Relaxed structures: Fm-3m Co(100) on Pnma NiGe(001)

6 cells of Co(100) on 2 of NiGe(001), with [001] along [010]; the film is strained by +1.2% and −2.2% in the plane and +0.6% along its normal. The learned potential PET-MAD placed the film on the substrate, for up to three pairs of terminations. DFT then relaxed up to 6 Å on each side of the interface, with the rest of the substrate held and the rest of the film rigid, and the same atoms of each slab alone.

The interface (Co42Ge16Ni16), relaxed in r2SCAN+rVV10:
74
Lattice="3.4257 0 0 0 10.6304 0 0 0 35.84" pbc="T T F"
Ge 0.861 1.619 6.73
Ge 0.861 6.934 6.73
Ni 2.572 0.124 7.28
Ni 2.572 5.44 7.28
Ni 2.572 2.711 7.86
Ni 2.572 8.026 7.86
Ge 0.86 4.287 8.383
Ge 0.86 9.603 8.383
Ge 2.572 1.052 9.489
Ge 2.572 6.367 9.489
Ni 0.858 2.647 10.059
Ni 0.858 7.962 10.059
Ni 0.859 5.281 10.708
Ni 0.859 10.596 10.708
Ge 2.57 3.677 11.341
Ge 2.57 8.993 11.341
Ge 0.852 1.661 12.338
Ge 0.854 6.942 12.387
Ni 2.566 5.374 12.89
Ni 2.564 10.611 12.945
Ni 2.563 2.827 13.521
Ni 2.566 7.944 13.689
Ge 0.852 4.641 14.31
Ge 0.851 9.522 14.297
Ge 2.559 1.066 15.011
Ni 0.846 2.677 15.463
Ni 0.844 8.19 16.326
Ni 0.845 0.481 16.553
Ge 2.557 6.479 16.604
Ni 0.845 4.856 16.711
Ge 2.558 3.086 16.916
Ge 2.557 9.665 17.025
Co 2.555 1.034 18.576
Co 0.843 2.809 18.579
Co 0.841 6.399 18.616
Co 2.555 4.688 18.668
Co 2.553 8.035 18.688
Co 0.842 9.847 18.729
Co 0.841 1.047 20.32
Co 2.554 2.817 20.33
Co 0.841 4.59 20.354
Co 2.554 6.355 20.418
Co 0.84 8.115 20.408
Co 2.554 9.893 20.387
Co 2.553 1.049 22.126
Co 0.84 2.812 22.124
Co 2.553 4.574 22.138
Co 0.84 9.908 22.145
Co 0.84 6.344 22.157
Co 2.553 8.127 22.155
Co 0.84 1.039 23.898
Co 2.553 2.811 23.898
Co 0.84 4.583 23.898
Co 2.553 6.355 23.898
Co 0.84 8.126 23.898
Co 2.553 9.898 23.898
Co 2.553 1.039 25.659
Co 0.84 2.811 25.659
Co 2.553 4.583 25.659
Co 0.84 6.355 25.659
Co 2.553 8.126 25.659
Co 0.84 9.898 25.659
Co 0.84 1.039 27.42
Co 2.553 2.811 27.42
Co 0.84 4.583 27.42
Co 2.553 6.355 27.42
Co 0.84 8.126 27.42
Co 2.553 9.898 27.42
Co 2.553 1.039 29.18
Co 0.84 2.811 29.18
Co 2.553 4.583 29.18
Co 0.84 6.355 29.18
Co 2.553 8.126 29.18
Co 0.84 9.898 29.18

The strained slab of Fm-3m Co(100) alone (Co42), relaxed in r2SCAN+rVV10:
42
Lattice="3.4257 0 0 0 10.6304 0 0 0 24" pbc="T T F"
Co 2.56 1.012 6.756
Co 0.847 2.784 6.756
Co 2.56 4.555 6.756
Co 0.847 6.327 6.756
Co 2.56 8.099 6.756
Co 0.847 9.871 6.756
Co 0.847 1.012 8.463
Co 2.56 2.784 8.463
Co 0.847 4.555 8.463
Co 2.56 6.327 8.463
Co 0.847 8.099 8.463
Co 2.56 9.871 8.463
Co 2.56 1.012 10.241
Co 0.847 2.784 10.241
Co 2.56 4.555 10.241
Co 0.847 6.327 10.241
Co 2.56 8.099 10.241
Co 0.847 9.871 10.241
Co 0.847 1.012 12
Co 2.56 2.784 12
Co 0.847 4.555 12
Co 2.56 6.327 12
Co 0.847 8.099 12
Co 2.56 9.871 12
Co 2.56 1.012 13.761
Co 0.847 2.784 13.761
Co 2.56 4.555 13.761
Co 0.847 6.327 13.761
Co 2.56 8.099 13.761
Co 0.847 9.871 13.761
Co 0.847 1.012 15.522
Co 2.56 2.784 15.522
Co 0.847 4.555 15.522
Co 2.56 6.327 15.522
Co 0.847 8.099 15.522
Co 2.56 9.871 15.522
Co 2.56 1.012 17.283
Co 0.847 2.784 17.283
Co 2.56 4.555 17.283
Co 0.847 6.327 17.283
Co 2.56 8.099 17.283
Co 0.847 9.871 17.283
